AgIn2BiS2 (I-4m2)

AgIn2BiS2 was built from AgIn2AsS2 (I-4m2; itself a constructed crystal) by replacing As by Bi.

Structure relaxed by r2SCAN in the program VASP. Relaxed separately: PBEsol (Quantum ESPRESSO), the machine-learned potential MACE-MPA-0 and PBEsol+D3(BJ) (GPAW).

Computing times, on virtual CPUs of a shared Intel Xeon server
Method | k-points | One run
r2SCAN (VASP) | 9×9×9 | not given
r2SCAN (GPAW) | 9×9×9 | 9.7 min on 8 CPUs
PBEsol (Quantum ESPRESSO) | 9×9×9 | not given
PBEsol+D3(BJ) (GPAW) | 9×9×9 | 2.9 min on 8 CPUs
r2SCAN+D3(BJ) (GPAW) | 9×9×9 | 12 min on 6 CPUs
rMGGAC (VASP) | 9×9×9 | not given
HSE06 (VASP) | 8×8×8 | not given
MACE-MPA-0 | n/a | under 1 s on 1 CPU
One run is the wall time to compute the 6-atom cell from scratch, at fixed geometry with those k-points, plus any analysis of its bands, orbitals and charges, which differs between methods. HSE06 (VASP) takes its exact exchange from every second k-point along each axis.

The formation energy's elemental references include the S8 molecule. The density of states is a broadened average over interpolated bands, and can be 20% or more from the value at the Fermi level itself.

The crystal is tetragonal (I-4m2). Its primitive cell in POSCAR format:
AgIn2BiS2
1.0
0 -4.3803 0
-4.3803 0 0
2.1901 -2.1901 -9.0132
S Bi Ag In
2 1 1 2
Direct
0.5747 0.9253 0.8506
0.9253 0.5747 0.1494
0.25 0.25 0.5
0 0 0
0.3507 0.6493 0.2987
0.6493 0.3507 0.7013

Property | r2SCAN | PBEsol | MACE-MPA-0 | PBEsol+D3(BJ)
Formation energy (eV/atom) | −0.307 | −0.175 | −0.239 | n/a
Volume per atom (Å³) | 28.82 | 28.13 | 29.61 | 27.07
Bulk modulus (GPa) | n/a | 50 | 46 | n/a
Density of states at E_F (states/eV per atom) | 0.11 | 0.17 | n/a | 0.14
Shear modulus (GPa) | n/a | 11 | 12 | n/a
Debye temperature from elasticity (K) | n/a | 152 | 157 | n/a
Highest phonon at Γ (cm⁻¹) | n/a | 260 | 253 | n/a

It has no band gap in r2SCAN. It has none in HSE06 either.

At 0 K, PBEsol finds no imaginary vibration at the zone centre.